Relaxed point defects in HfO2 (P21/c)

Each is one defect in a periodic cell, named by the atoms that it adds and removes. Nearby atoms may have rearranged, and its site needn't be the most stable one. Unless it was free, the lattice is the bulk crystal's, which may come from another functional.

Hf in place of one O atom (Hf25O47, charge +6), loosely relaxed in r2SCAN:
72
Lattice="5.9795 -5.1809 -5.2321 5.9795 5.1809 -5.2321 3.3849 0 10.4436" pbc="T T T"
O 8.571 0.892 -7.08
Hf 10.166 -0.325 -6.74
Hf 7.329 2.361 -6.402
Hf 7.291 -2.844 -6.341
O 9.068 -1.786 -6.013
O 11.455 -1.257 -5.19
O 10.716 1.201 -5.248
O 6.151 3.785 -5.21
O 6.433 -1.441 -4.804
O 8.199 -3.582 -4.373
O 7.973 1.826 -4.42
Hf 10.084 -2.44 -4.272
Hf 9.681 2.796 -4.049
Hf 6.821 0.421 -3.779
Hf 12 0.125 -3.635
O 8.655 -0.877 -3.496
Hf 7.383 -2.335 -3.097
O 5.291 1.303 -2.768
O 10.389 1.293 -2.69
O 10.918 -1.364 -2.551
O 5.793 3.807 -2.584
O 5.654 -1.508 -2.397
O 6.336 -3.99 -2.325
O 7.631 0.817 -1.861
O 12.744 0.843 -1.814
O 2.48 0.869 -1.793
Hf 14.426 -0.27 -1.54
Hf 4.147 -0.205 -1.523
Hf 9.374 -0.198 -1.534
O 8.092 -1.998 -1.166
Hf 11.555 2.298 -1.12
Hf 6.537 2.376 -1.141
O 8.197 3.529 -0.816
O 2.996 -1.675 -0.725
Hf 6.193 -2.761 -0.613
O 4.95 1.248 -0.167
O 10.01 1.223 -0.134
O 10.362 -1.308 0.075
O 5.243 -1.231 0.216
O 7.204 1.731 0.757
O 12.324 1.653 0.768
O 7.226 -3.545 0.851
Hf 8.967 -2.465 1.132
Hf 8.92 2.795 1.073
Hf 0.891 -0.12 1.379
Hf 6.061 0.234 1.501
Hf 11.119 0.169 1.499
O 7.75 -0.898 1.652
O 12.849 -0.889 1.813
O 7.73 4.26 1.832
O 2.621 -0.835 1.965
O 9.584 1.301 2.445
O 9.538 -3.86 2.538
O 4.427 1.303 2.494
O 4.988 -1.387 2.748
O 10.047 3.829 2.694
O 10.042 -1.36 2.762
O 6.745 0.868 3.355
Hf 8.441 -0.151 3.552
Hf 3.59 -0.325 3.763
Hf 5.548 2.359 4.131
O 7.379 -1.708 4.386
O 7.215 3.451 4.423
O 9.122 1.156 5.031
O 3.942 1.201 5.121
O 9.173 -3.981 5.22
O 4.575 -1.309 5.335
O 6.244 1.692 6.008
Hf 7.863 -2.311 6.182
Hf 7.929 2.75 6.268
Hf 5.106 0.182 6.767
O 6.837 -0.855 7.038

Hf in place of one O atom (Hf25O47, charge -4), loosely relaxed in r2SCAN:
72
Lattice="5.9795 -5.1809 -5.2321 5.9795 5.1809 -5.2321 3.3849 0 10.4436" pbc="T T T"
O 8.468 0.883 -7.047
Hf 10.26 -0.191 -6.727
Hf 7.352 -2.862 -6.382
Hf 7.336 2.419 -6.32
O 9.056 -1.758 -6.082
O 10.36 1.165 -5.154
O 6.14 3.924 -5.167
O 11.368 -1.356 -5.133
O 6.368 -1.362 -4.946
O 8.125 -3.58 -4.524
O 7.905 1.972 -4.386
Hf 9.817 -2.398 -4.198
Hf 9.736 2.842 -4.148
Hf 11.912 0.208 -3.777
Hf 6.812 0.381 -3.747
O 8.654 -0.671 -3.576
Hf 7.24 -2.298 -3.024
O 5.465 -3.849 -2.717
O 5.218 1.423 -2.712
O 10.392 1.372 -2.653
O 10.886 -1.343 -2.529
O 5.832 3.851 -2.526
O 7.742 -4.214 -1.879
O 2.519 0.85 -1.865
O 12.698 0.836 -1.75
O 7.635 0.95 -1.833
Hf 4.4 -0.358 -1.678
Hf 9.288 -0.214 -1.588
Hf 14.423 -0.2 -1.572
Hf 6.414 2.388 -1.097
O 8.049 -1.749 -0.887
O 2.986 -1.664 -0.794
O 8.158 3.493 -0.809
Hf 6.201 -3.114 -0.734
O 4.921 1.202 -0.127
O 9.959 1.246 -0.118
O 5.367 -1.286 0.146
O 10.473 -1.249 0.071
O 7.201 1.732 0.793
O 12.241 1.732 0.816
Hf 8.866 -2.355 1.028
O 7.199 -3.404 1.081
Hf 8.899 2.829 1.066
Hf 0.889 0.126 1.503
Hf 6.001 0.209 1.472
Hf 11.112 0.227 1.523
O 7.771 -0.794 1.754
O 12.857 -0.831 1.764
O 7.715 4.314 1.783
O 2.625 -0.845 1.858
O 9.539 -3.822 2.463
O 4.504 1.307 2.474
O 9.541 1.351 2.469
O 4.969 -1.321 2.742
O 10.033 -1.328 2.737
O 10.042 3.863 2.684
O 6.766 0.883 3.392
Hf 3.37 -0.2 3.687
Hf 8.442 -0.208 3.664
Hf 5.575 -2.826 4.134
Hf 5.558 2.386 4.1
O 7.334 -1.718 4.374
O 7.269 3.453 4.366
O 9.142 -3.946 5.057
O 9.059 1.229 5.066
O 3.991 1.275 5.089
O 4.5 -1.253 5.33
O 6.304 1.746 5.98
Hf 8.019 -2.371 6.348
Hf 8.009 2.826 6.287
Hf 5.159 0.232 6.758
O 6.873 -0.812 6.941

Hf in place of one O atom (Hf25O47, charge +3, atomic moments summing to 0.9 μB), loosely relaxed in r2SCAN:
72
Lattice="5.9795 -5.1809 -5.2321 5.9795 5.1809 -5.2321 3.3849 0 10.4436" pbc="T T T"
O 8.465 0.866 -7.05
Hf 10.118 -0.215 -6.765
Hf 7.272 -2.792 -6.321
Hf 7.288 2.373 -6.334
O 9.033 -1.739 -6.035
Hf 13.082 -0.065 -5.636
O 10.93 1.169 -5.345
O 6.234 -1.257 -5.135
O 11.387 -1.307 -5.067
O 6.191 3.912 -5.078
O 8.03 -3.447 -4.383
O 8.037 1.744 -4.448
Hf 9.722 -2.384 -4.157
Hf 9.741 2.813 -4.18
Hf 6.87 0.227 -3.749
O 8.605 -0.825 -3.455
Hf 11.759 0.212 -3.413
O 5.296 1.478 -2.771
O 5.409 -3.749 -2.728
O 5.738 -1.207 -2.56
O 10.291 1.387 -2.647
O 10.828 -1.354 -2.464
O 6.031 4.114 -2.19
O 7.555 0.812 -1.807
O 12.708 0.844 -1.752
O 2.452 0.884 -1.832
Hf 4.138 -0.179 -1.565
Hf 9.262 -0.217 -1.485
Hf 14.47 -0.184 -1.548
Hf 6.343 -2.591 -1.142
Hf 6.398 2.272 -1.119
O 8.157 -1.786 -0.878
O 3.047 -1.735 -0.845
O 8.237 3.441 -0.843
O 4.862 1.239 -0.146
O 9.979 1.227 -0.077
O 5.337 -1.253 0.068
O 10.462 -1.294 0.105
O 7.18 -3.51 0.74
O 7.206 1.724 0.768
O 12.307 1.717 0.821
Hf 8.909 -2.399 1.061
Hf 8.938 2.753 1.087
Hf 0.897 0.211 1.512
Hf 6.069 0.206 1.469
Hf 11.126 0.189 1.504
O 7.714 4.406 1.611
O 7.762 -0.876 1.735
O 12.948 -0.868 1.783
O 2.668 -0.829 1.77
O 9.511 -3.853 2.472
O 4.466 1.319 2.454
O 9.562 1.317 2.485
O 5.04 -1.403 2.631
O 10.06 -1.348 2.703
O 9.991 3.846 2.699
O 6.725 0.821 3.387
Hf 3.624 -0.252 3.548
Hf 8.47 -0.234 3.664
Hf 5.558 2.352 4.103
Hf 5.586 -2.797 4.199
O 7.29 3.425 4.287
O 7.315 -1.747 4.39
O 9.118 -3.938 5.084
O 3.932 1.187 5.061
O 9.104 1.241 5.066
O 4.536 -1.289 5.303
O 6.253 1.722 5.971
Hf 7.963 2.753 6.174
Hf 8.035 -2.35 6.288
Hf 5.106 0.197 6.728
O 6.828 -0.842 6.991

Hf in place of one O atom (Hf25O47, charge +1, atomic moments summing to 0.8 μB), loosely relaxed in r2SCAN:
72
Lattice="5.9795 -5.1809 -5.2321 5.9795 5.1809 -5.2321 3.3849 0 10.4436" pbc="T T T"
O 8.454 0.865 -7.034
Hf 10.131 -0.214 -6.758
Hf 7.278 -2.792 -6.325
Hf 7.28 2.385 -6.33
O 9.022 -1.74 -6.045
Hf 13.046 -0.137 -5.72
O 10.912 1.179 -5.339
O 6.23 -1.252 -5.143
O 11.337 -1.349 -5.068
O 6.214 3.925 -5.084
O 8.018 -3.422 -4.395
O 8.026 1.756 -4.429
Hf 9.749 2.819 -4.154
Hf 9.74 -2.378 -4.143
Hf 6.874 0.218 -3.743
O 8.606 -0.827 -3.463
Hf 11.811 0.227 -3.485
O 5.298 1.436 -2.758
O 5.352 -3.771 -2.746
O 10.284 1.387 -2.652
O 5.735 -1.236 -2.575
O 10.841 -1.343 -2.461
O 5.984 4.035 -2.259
O 7.536 0.749 -1.797
O 2.459 0.877 -1.824
O 12.71 0.873 -1.757
Hf 4.151 -0.205 -1.559
Hf 14.457 -0.178 -1.555
Hf 9.296 -0.211 -1.499
Hf 6.375 -2.628 -1.146
Hf 6.41 2.247 -1.098
O 8.183 -1.785 -0.885
O 8.247 3.296 -0.938
O 3.045 -1.744 -0.846
O 4.842 1.199 -0.13
O 9.978 1.235 -0.081
O 5.337 -1.271 0.085
O 10.476 -1.261 0.11
O 7.185 -3.505 0.738
O 7.184 1.703 0.785
O 12.293 1.731 0.82
Hf 8.901 -2.405 1.039
Hf 8.901 2.784 1.06
Hf 0.925 0.231 1.532
Hf 6.026 0.186 1.5
Hf 11.117 0.211 1.506
O 7.758 -0.876 1.741
O 2.691 -0.79 1.739
O 7.669 4.353 1.661
O 12.924 -0.852 1.787
O 9.517 -3.85 2.459
O 4.475 1.345 2.465
O 9.555 1.339 2.479
O 5.035 -1.395 2.653
O 10.056 -1.342 2.703
O 9.995 3.862 2.697
O 6.748 0.841 3.392
Hf 3.532 -0.204 3.61
Hf 8.47 -0.228 3.661
Hf 5.587 2.369 4.109
Hf 5.554 -2.779 4.177
O 7.315 3.45 4.338
O 7.302 -1.728 4.391
O 9.11 -3.923 5.072
O 9.108 1.249 5.072
O 4.071 1.275 5.078
O 4.523 -1.273 5.323
O 6.327 1.732 6.002
Hf 8.009 2.79 6.228
Hf 8.03 -2.356 6.281
Hf 5.121 0.222 6.717
O 6.827 -0.848 6.992

Hf in place of one O atom (Hf25O47, charge +5, atomic moments summing to 0.6 μB), loosely relaxed in r2SCAN:
72
Lattice="5.9795 -5.1809 -5.2321 5.9795 5.1809 -5.2321 3.3849 0 10.4436" pbc="T T T"
O 8.538 0.865 -7.077
Hf 10.164 -0.303 -6.77
Hf 7.322 2.336 -6.375
Hf 7.29 -2.849 -6.343
O 9.078 -1.786 -6.033
O 11.463 -1.258 -5.193
O 10.711 1.163 -5.249
O 6.19 3.787 -5.172
O 6.434 -1.515 -4.769
O 8.184 -3.57 -4.413
O 7.978 1.754 -4.416
Hf 10.085 -2.429 -4.298
Hf 9.645 2.783 -4.024
Hf 6.799 0.339 -3.738
Hf 12.012 0.134 -3.64
O 8.678 -0.919 -3.48
Hf 7.478 -2.41 -2.968
O 5.307 1.349 -2.752
O 5.708 -3.753 -2.655
O 10.409 1.3 -2.685
O 10.944 -1.355 -2.546
O 5.816 3.863 -2.545
O 5.821 -1.309 -2.331
O 7.672 0.836 -1.856
O 12.759 0.848 -1.821
O 2.492 0.859 -1.807
Hf 4.151 -0.204 -1.514
Hf 9.409 -0.174 -1.528
O 8.104 -1.965 -1.064
Hf 6.549 2.372 -1.141
O 3.049 -1.744 -0.756
O 8.205 3.507 -0.827
Hf 6.104 -2.762 -0.656
O 4.962 1.233 -0.165
O 10.027 1.237 -0.123
O 10.383 -1.298 0.078
O 5.241 -1.258 0.252
O 7.178 -3.513 0.817
O 12.329 1.648 0.781
O 7.209 1.727 0.766
Hf 8.944 -2.465 1.091
Hf 8.935 2.795 1.073
Hf 0.843 -0.036 1.415
Hf 6.057 0.231 1.516
Hf 11.111 0.173 1.508
O 7.737 -0.906 1.684
O 12.848 -0.902 1.794
O 7.753 4.282 1.799
O 2.587 -0.855 1.904
O 9.557 -3.867 2.484
O 4.427 1.334 2.479
O 9.568 1.301 2.462
O 10.066 3.818 2.702
O 4.95 -1.361 2.765
O 10.034 -1.359 2.766
O 6.736 0.847 3.371
Hf 8.428 -0.196 3.585
Hf 3.505 -0.271 3.728
Hf 8.47 4.909 3.674
Hf 5.619 -2.843 4.136
Hf 5.56 2.359 4.127
O 7.414 -1.75 4.435
O 7.257 3.43 4.403
O 9.184 -4.028 5.113
O 9.124 1.114 5.057
O 3.971 1.217 5.108
O 4.56 -1.289 5.333
O 6.283 1.676 5.996
Hf 7.946 -2.404 6.291
Hf 7.955 2.753 6.268
Hf 5.136 0.172 6.747
O 6.892 -0.889 7.053

Hf in place of one O atom (Hf25O47, charge -1, atomic moments summing to 0.7 μB), loosely relaxed in r2SCAN:
72
Lattice="5.9795 -5.1809 -5.2321 5.9795 5.1809 -5.2321 3.3849 0 10.4436" pbc="T T T"
O 8.469 0.879 -7.051
Hf 10.165 -0.238 -6.759
Hf 7.314 -2.86 -6.36
Hf 7.313 2.408 -6.343
O 9.047 -1.762 -6.081
O 11.424 -1.22 -5.175
O 10.631 1.172 -5.243
O 6.147 3.883 -5.152
O 6.392 -1.39 -4.881
O 8.156 -3.656 -4.545
O 7.971 1.893 -4.429
Hf 9.857 -2.386 -4.194
Hf 4.639 -2.381 -4.057
Hf 9.72 2.82 -4.086
Hf 11.928 0.174 -3.666
Hf 6.851 0.387 -3.749
O 8.702 -0.619 -3.611
Hf 7.456 -2.331 -3.028
O 5.285 1.37 -2.761
O 5.444 -3.83 -2.7
O 10.422 1.37 -2.679
O 10.979 -1.306 -2.524
O 5.764 3.843 -2.53
O 2.499 0.873 -1.877
O 7.663 0.98 -1.859
O 7.66 -4.23 -1.849
O 12.723 0.865 -1.778
Hf 4.262 -0.287 -1.579
Hf 9.284 -0.24 -1.605
Hf 14.425 -0.22 -1.551
Hf 6.443 2.395 -1.103
O 7.948 -1.687 -0.869
Hf 6.169 -2.836 -0.838
O 2.962 -1.655 -0.765
O 8.164 3.503 -0.797
O 4.942 1.24 -0.154
O 9.99 1.244 -0.126
O 10.395 -1.283 0.071
O 5.272 -1.239 0.172
O 7.204 1.736 0.789
O 12.279 1.72 0.825
O 7.131 -3.479 0.893
Hf 8.852 -2.393 1.05
Hf 8.903 2.826 1.063
Hf 0.867 0.109 1.497
Hf 6.013 0.237 1.491
Hf 11.075 0.221 1.494
O 7.728 -0.862 1.773
O 12.811 -0.862 1.773
O 7.721 4.313 1.806
O 2.589 -0.892 1.875
O 9.527 -3.832 2.459
O 4.518 1.296 2.471
O 9.54 1.344 2.461
O 10.025 -1.332 2.742
O 10.041 3.864 2.698
O 4.94 -1.324 2.751
O 6.767 0.885 3.393
Hf 3.354 -0.19 3.695
Hf 8.426 -0.208 3.654
Hf 5.53 2.381 4.101
Hf 5.584 -2.804 4.153
O 7.362 -1.72 4.426
O 7.25 3.461 4.395
O 9.138 -3.963 5.078
O 9.093 1.209 5.057
O 3.96 1.273 5.095
O 4.512 -1.249 5.34
O 6.277 1.736 5.983
Hf 7.976 2.81 6.279
Hf 5.148 0.223 6.737
O 6.906 -0.802 6.968

One O vacancy (Hf48O95, charge +2), relaxed in r2SCAN:
143
Lattice="-4.2497 10.3618 -5.2184 -4.2497 -10.3618 -5.2184 -6.8444 0 10.4574" pbc="T T T"
Hf -7.636 0.121 -9.056
O -8.807 1.308 -7.811
O -8.645 -1.324 -7.726
O -6.838 -4.273 -7.033
Hf -10.243 -0.226 -6.716
Hf -8.018 -2.793 -6.302
Hf -8.168 2.552 -6.194
O -6.313 3.35 -6.111
O -6.308 -6.881 -5.991
O -6.338 -1.576 -5.985
O -4.503 -9.121 -5.33
O -4.482 -3.923 -5.329
O -4.476 1.217 -5.345
O -9.646 1.285 -5.3
O -4.483 6.424 -5.342
O -9.118 -1.245 -5.097
O -7.227 1.575 -4.595
O -7.271 -3.452 -4.435
O -7.299 6.904 -4.401
Hf -5.567 -7.521 -4.135
Hf -10.696 -2.368 -4.116
Hf -5.578 -2.358 -4.115
Hf -5.568 2.776 -4.149
Hf -5.592 7.963 -4.137
Hf -3.355 -4.956 -3.682
Hf -8.48 -4.942 -3.705
Hf -8.473 0.208 -3.681
Hf -3.336 0.225 -3.677
Hf -8.472 5.42 -3.655
Hf -3.357 5.394 -3.691
O -6.768 -6.038 -3.414
O -11.874 -0.876 -3.378
O -6.772 -0.898 -3.365
O -6.774 4.254 -3.435
O -10.045 -3.835 -2.716
O -4.927 -3.82 -2.715
O -10.038 1.337 -2.7
O -4.919 1.343 -2.732
O -4.921 6.517 -2.727
O -4.497 -6.471 -2.483
O -9.556 -1.32 -2.471
O -4.438 -1.317 -2.488
O -9.556 3.852 -2.478
O -4.432 3.852 -2.491
O -7.738 -4.265 -1.819
O -2.626 -4.338 -1.779
O -12.848 0.875 -1.772
O -7.69 0.93 -1.847
O -2.604 0.884 -1.81
O -7.705 6.062 -1.809
Hf -6.064 -5.345 -1.527
Hf -11.128 -0.203 -1.499
Hf -6.006 -0.209 -1.511
Hf -5.996 4.96 -1.523
Hf -8.911 -2.781 -1.059
Hf -3.797 -2.802 -1.079
Hf -8.892 2.388 -1.072
Hf -3.778 2.384 -1.075
Hf -8.898 7.559 -1.07
O -7.184 -6.874 -0.775
O -7.199 -1.685 -0.768
O -2.078 -1.726 -0.806
O -7.181 3.483 -0.783
O -7.177 8.66 -0.791
O -12.334 -1.675 -0.733
O -10.49 -3.895 -0.091
O -5.361 -3.924 -0.098
O -10.456 1.265 -0.091
O -5.321 1.266 -0.104
O -10.459 6.436 -0.097
O -5.34 6.449 -0.121
O -9.982 -6.423 0.131
O -4.881 -6.427 0.143
O -4.864 -1.255 0.129
O -9.984 3.922 0.136
O -4.862 3.933 0.119
O -10.003 -1.245 0.15
O -8.172 -8.643 0.823
O -8.154 -3.463 0.817
O -13.284 -3.437 0.836
O -8.128 1.711 0.803
O -2.99 1.71 0.815
O -8.148 6.897 0.811
O -13.28 1.69 0.886
Hf -6.49 -7.563 1.13
Hf -11.571 -2.373 1.107
Hf -6.438 -2.365 1.103
Hf -11.559 2.797 1.11
Hf -6.422 2.818 1.098
Hf -9.334 -4.959 1.538
Hf -9.297 0.235 1.524
Hf -4.198 0.222 1.535
Hf -9.321 5.389 1.536
O -7.628 -6.054 1.84
O -7.606 -0.866 1.828
O -2.451 -0.846 1.817
O -12.734 4.312 1.819
O -7.611 4.302 1.828
O -12.752 -0.788 1.962
O -10.895 -3.845 2.513
O -5.786 -3.84 2.52
O -10.918 1.302 2.53
O -5.759 1.337 2.508
O -10.901 6.492 2.512
O -5.283 -1.323 2.741
O -10.418 3.829 2.741
O -5.292 3.859 2.736
O -10.418 9.012 2.734
O -10.42 -6.519 2.754
O -10.368 -1.371 2.756
O -8.58 -4.339 3.438
O -8.592 0.867 3.429
O -3.414 0.913 3.407
O -8.577 6.058 3.427
Hf -11.979 -5.385 3.712
Hf -6.863 -5.409 3.726
Hf -6.859 -0.217 3.714
Hf -11.989 4.954 3.697
Hf -6.86 4.971 3.708
Hf -11.759 -0.315 3.76
Hf -4.645 2.381 4.141
Hf -9.762 7.531 4.136
Hf -9.767 -7.981 4.16
Hf -9.712 -2.861 4.173
Hf -9.742 2.384 4.154
O -8.049 -6.92 4.448
O -8.027 -1.732 4.434
O -8.046 3.472 4.436
O -6.218 1.262 5.114
O -5.723 -1.255 5.35
O -10.869 9.08 5.309
O -10.842 -6.441 5.372
O -10.797 -1.29 5.364
O -10.889 3.905 5.352
O -9.024 1.732 6.045
O -9.002 -3.476 6.055
Hf -7.283 -2.382 6.321
Hf -7.298 2.812 6.325
Hf -5.091 0.212 6.766
O -8.477 -0.876 7.038
O -8.486 4.312 7.05
O -6.655 1.332 7.733
Hf -7.752 -0.227 8.903
